Relaxed structures: F-43m NiMnSb(111) on Fm-3m Ni(111)

1 cell of NiMnSb(111) on 3 of Ni(111), with [10-1] along [1-21]; the film is strained by +2.4% and +2.4% in the plane and −2.7% along its normal. The learned potential PET-MAD placed the film on the substrate, for up to three pairs of terminations. DFT then relaxed up to 6 Å on each side of the interface, with the rest of the substrate held and the rest of the film rigid, and the same atoms of each slab alone.

The interface (4 Mn, 22 Ni and 4 Sb atoms), relaxed in r2SCAN+rVV10:
30
Lattice="0 4.2486 0 -3.6794 -2.1243 0 0 0 38.4" pbc="T T F"
Ni -2.453 -1.416 7.537
Ni -1.226 0.708 7.537
Ni 0 2.832 7.537
Ni -1.226 -0.708 9.54
Ni -2.453 1.416 9.54
Ni 0 1.416 9.54
Ni -2.453 0 11.543
Ni 0 0 11.543
Ni -1.226 2.124 11.543
Ni -1.219 0.702 13.551
Ni -2.449 2.833 13.553
Ni 0 2.828 13.552
Ni -2.443 1.407 15.53
Ni -3.67 -0.716 15.565
Ni -1.217 3.534 15.587
Ni -2.482 0.026 17.571
Ni -3.622 2.123 17.577
Ni -1.227 2.066 17.577
Mn -1.231 3.534 19.507
Ni -2.457 1.41 19.785
Sb -0.005 1.409 20.827
Mn -2.46 1.406 22.503
Ni -0.006 1.409 23.342
Sb -1.232 3.534 24.182
Mn -0.006 1.409 25.831
Ni -1.232 3.534 26.655
Sb -2.459 1.409 27.479
Mn -1.232 3.534 29.127
Ni -2.459 1.409 29.952
Sb -0.006 1.409 30.776

The strained slab of F-43m NiMnSb(111) alone (4 Mn, 4 Ni and 4 Sb atoms), relaxed in r2SCAN+rVV10:
12
Lattice="0 4.2486 0 -3.6794 -2.1243 0 0 0 25.6" pbc="T T F"
Mn -1.24 3.526 7.189
Ni -2.466 1.403 7.891
Sb -0.014 1.401 8.548
Mn -2.469 1.398 10.384
Ni -0.013 1.404 11.117
Sb -1.239 3.527 11.976
Mn -0.013 1.403 13.624
Ni -1.239 3.527 14.448
Sb -2.466 1.403 15.273
Mn -1.239 3.527 16.921
Ni -2.466 1.403 17.745
Sb -0.013 1.403 18.57
